Relaxed structures: Fm-3m NbC(100) on P4/mmm FePt(001)

4 cells of NbC(100) on 5 of FePt(001), with [01-1] along [120]; the film is strained by −3.6% and −3.6% in the plane and +1.0% along its normal. The learned potential PET-MAD placed the film on the substrate, for up to three pairs of terminations. DFT then relaxed up to 6 Å on each side of the interface, with the rest of the substrate held and the rest of the film rigid, and the same atoms of each slab alone.

The interface (24 C, 20 Fe, 24 Nb and 20 Pt atoms), relaxed in r2SCAN+rVV10:
88
Lattice="2.7272 5.4544 0 -5.4544 2.7272 0 0 0 40.32" pbc="T T F"
Pt -1.364 1.364 6.883
Pt -4.091 4.091 6.883
Pt -1.364 4.091 6.883
Pt 1.364 4.091 6.883
Pt -1.364 6.818 6.883
Fe 0 0 8.737
Fe -2.727 2.727 8.737
Fe 0 2.727 8.737
Fe -2.727 5.454 8.737
Fe 0 5.454 8.737
Pt -1.364 1.364 10.592
Pt -4.091 4.091 10.592
Pt -1.364 4.091 10.592
Pt 1.364 4.091 10.592
Pt -1.364 6.818 10.592
Fe 0 0 12.447
Fe -2.727 2.727 12.447
Fe 0 2.727 12.447
Fe -2.727 5.454 12.447
Fe 0 5.454 12.447
Pt -1.364 1.364 14.301
Pt -4.091 4.091 14.301
Pt -1.364 4.091 14.301
Pt 1.364 4.091 14.301
Pt -1.364 6.818 14.301
Fe -2.728 5.454 16.145
Fe -2.755 2.748 16.158
Fe 0.021 2.754 16.158
Fe -0.02 5.426 16.157
Fe -2.699 8.162 16.158
Pt -1.364 1.364 17.896
Pt -4.08 4.116 18.043
Pt -1.388 4.102 18.04
Pt 1.388 4.08 18.04
Pt -1.374 6.794 18.038
Fe 0.088 0.196 19.85
Fe -2.818 2.526 19.851
Fe -0.201 2.816 19.85
Fe 0.198 5.364 19.85
Fe -2.723 5.459 19.957
C -1.364 1.363 21.102
C -4.091 2.726 21.622
C 0 4.09 21.621
C -2.727 5.453 21.986
Nb 0.692 1.993 22.119
Nb -1.994 3.418 22.12
Nb 1.994 4.761 22.12
Nb -0.692 6.187 22.12
C 0.682 2.046 24.275
Nb -4.091 2.726 24.321
C -2.047 3.408 24.275
Nb 0 4.09 24.321
C 2.047 4.772 24.276
Nb -2.727 5.453 24.297
C -0.682 6.134 24.276
Nb -1.363 1.363 24.362
Nb 0.687 2.042 26.512
C -4.091 2.726 26.549
Nb -2.043 3.413 26.511
C 0 4.09 26.549
Nb 2.043 4.767 26.512
Nb -0.687 6.138 26.511
C -1.363 1.363 26.55
C -2.727 5.454 26.566
Nb -1.363 1.363 28.813
C 0.682 2.045 28.813
Nb -4.091 2.726 28.813
C -2.045 3.408 28.813
Nb 0 4.09 28.813
C 2.046 4.772 28.813
Nb -2.727 5.454 28.813
C -0.682 6.135 28.813
Nb 0.679 2.045 31.027
Nb -2.049 3.408 31.027
Nb 2.042 4.772 31.027
Nb -0.685 6.136 31.027
C -1.367 1.362 31.092
C -4.094 2.725 31.092
C -0.003 4.089 31.092
C -2.73 5.453 31.092
Nb -1.365 1.363 33.194
Nb -4.092 2.727 33.194
Nb -0.001 4.09 33.194
Nb -2.728 5.454 33.194
C 0.681 2.044 33.448
C -2.046 3.408 33.448
C 2.045 4.772 33.448
C -0.682 6.135 33.448

The strained slab of Fm-3m NbC(100) alone (24 C and 24 Nb atoms), relaxed in r2SCAN+rVV10:
48
Lattice="2.7272 5.4544 0 -5.4544 2.7272 0 0 0 25.6" pbc="T T F"
C -1.361 1.362 7.05
C -4.088 2.726 7.05
C 0.003 4.089 7.05
C -2.725 5.453 7.05
Nb 0.684 2.044 7.275
Nb -2.043 3.408 7.275
Nb 2.048 4.771 7.275
Nb -0.679 6.135 7.275
C 0.684 2.044 9.371
C -2.043 3.407 9.371
C 2.048 4.771 9.371
C -0.679 6.135 9.371
Nb -1.361 1.362 9.454
Nb -4.088 2.726 9.454
Nb 0.003 4.09 9.454
Nb -2.725 5.453 9.454
Nb 0.685 2.044 11.63
Nb -2.043 3.408 11.63
Nb 2.048 4.771 11.63
Nb -0.679 6.135 11.63
C -1.361 1.362 11.7
C -4.088 2.725 11.7
C 0.003 4.089 11.7
C -2.724 5.453 11.7
Nb -1.36 1.362 13.941
C 0.685 2.044 13.941
Nb -4.088 2.725 13.941
C -2.042 3.407 13.941
Nb 0.003 4.089 13.941
C 2.049 4.771 13.941
Nb -2.724 5.453 13.941
C -0.679 6.135 13.941
C -1.364 1.361 16.221
Nb 0.682 2.044 16.156
C -4.091 2.725 16.221
Nb -2.045 3.407 16.156
C 0 4.088 16.221
Nb 2.045 4.771 16.156
C -2.727 5.452 16.221
Nb -0.682 6.135 16.156
Nb -1.362 1.362 18.323
Nb -4.089 2.726 18.323
Nb 0.002 4.089 18.323
Nb -2.725 5.453 18.323
C 0.684 2.043 18.576
C -2.043 3.407 18.576
C 2.048 4.771 18.576
C -0.679 6.134 18.576
